Relaxed structures: Im-3m Li(110) on I4/mmm NbGa3(112)

6 cells of Li(110) on 2 of NbGa3(112), with [1-10] along [11-1]; the film is strained by +3.8% and +2.6% in the plane and −2.1% along its normal. The learned potential PET-MAD placed the film on the substrate, for up to three pairs of terminations. DFT then relaxed up to 6 Å on each side of the interface, with the rest of the substrate held and the rest of the film rigid, and the same atoms of each slab alone.

The interface (Ga36Li30Nb12), relaxed in r2SCAN+rVV10:
78
Lattice="5.1008 0 0 0 10.6884 0 0 0 38.4" pbc="T T F"
Ga 3.213 5.339 7.407
Ga 3.213 10.683 7.407
Ga 0.658 1.387 7.761
Ga 0.656 3.962 7.767
Ga 0.658 6.732 7.761
Ga 0.656 9.306 7.767
Nb 3.236 2.669 7.931
Nb 3.236 8.014 7.931
Ga 2.072 1.311 10.043
Ga 2.073 4.025 10.046
Ga 2.072 6.655 10.043
Ga 2.073 9.37 10.046
Ga 4.693 2.669 10.079
Nb 4.6 5.342 10.066
Ga 4.693 8.013 10.079
Nb 4.6 10.687 10.066
Ga 0.901 0 12.356
Ga 3.452 1.336 12.356
Nb 0.901 2.672 12.356
Ga 3.452 4.008 12.356
Ga 0.901 5.344 12.356
Ga 3.452 6.68 12.356
Nb 0.901 8.016 12.356
Ga 3.452 9.352 12.356
Nb 2.288 0.002 14.61
Nb 2.287 5.344 14.61
Ga 4.833 6.675 14.643
Ga 4.832 9.359 14.641
Ga 4.84 1.334 14.653
Ga 2.268 2.673 14.676
Ga 4.84 4.012 14.653
Ga 2.245 8.017 14.667
Nb 3.699 2.673 16.922
Nb 3.671 8.019 16.881
Ga 1.086 9.334 16.947
Ga 1.116 1.343 16.961
Ga 1.111 4.007 16.96
Ga 3.528 5.351 16.959
Ga 1.087 6.705 16.954
Ga 3.531 10.686 16.959
Nb 5.014 5.357 19.061
Nb 5.025 10.685 19.06
Ga 2.369 9.382 19.245
Ga 2.613 1.309 19.298
Ga 2.607 4.034 19.283
Ga 2.367 6.646 19.263
Ga 0.141 2.678 19.403
Ga 4.604 8.023 19.534
Li 1.205 8.047 21.358
Li 1.165 1.083 21.511
Li 3.725 2.717 21.482
Li 1.204 4.384 21.502
Li 3.694 6.184 21.535
Li 3.644 9.957 21.51
Li 1.23 6.276 23.928
Li 1.216 9.863 23.915
Li 3.821 0.989 23.962
Li 1.317 2.729 24.047
Li 3.836 4.46 23.961
Li 3.753 8.074 23.953
Li 1.318 0.946 26.369
Li 3.868 2.727 26.369
Li 1.318 4.508 26.369
Li 3.868 6.29 26.369
Li 1.318 8.071 26.369
Li 3.868 9.853 26.369
Li 3.866 0.947 28.75
Li 1.316 2.728 28.75
Li 3.866 4.51 28.75
Li 1.316 6.291 28.75
Li 3.866 8.073 28.75
Li 1.316 9.854 28.75
Li 1.308 0.948 31.083
Li 3.859 2.73 31.083
Li 1.308 4.511 31.083
Li 3.859 6.292 31.083
Li 1.308 8.074 31.083
Li 3.859 9.855 31.083

The strained slab of Im-3m Li(110) alone (Li30), relaxed in r2SCAN+rVV10:
30
Lattice="5.1008 0 0 0 10.6884 0 0 0 23.04" pbc="T T F"
Li 1.322 0.955 6.808
Li 3.873 2.737 6.808
Li 1.322 4.518 6.808
Li 3.873 6.299 6.808
Li 1.322 8.081 6.808
Li 3.873 9.862 6.808
Li 3.88 0.954 9.14
Li 1.33 2.735 9.14
Li 3.88 4.516 9.14
Li 1.33 6.298 9.14
Li 3.88 8.079 9.14
Li 1.33 9.861 9.14
Li 1.333 0.952 11.517
Li 3.883 2.733 11.517
Li 1.333 4.515 11.517
Li 3.883 6.296 11.517
Li 1.333 8.078 11.517
Li 3.883 9.859 11.517
Li 3.881 0.953 13.899
Li 1.331 2.735 13.899
Li 3.881 4.516 13.899
Li 1.331 6.297 13.899
Li 3.881 8.079 13.899
Li 1.331 9.86 13.899
Li 1.323 0.954 16.232
Li 3.874 2.736 16.232
Li 1.323 4.517 16.232
Li 3.874 6.299 16.232
Li 1.323 8.08 16.232
Li 3.874 9.861 16.232
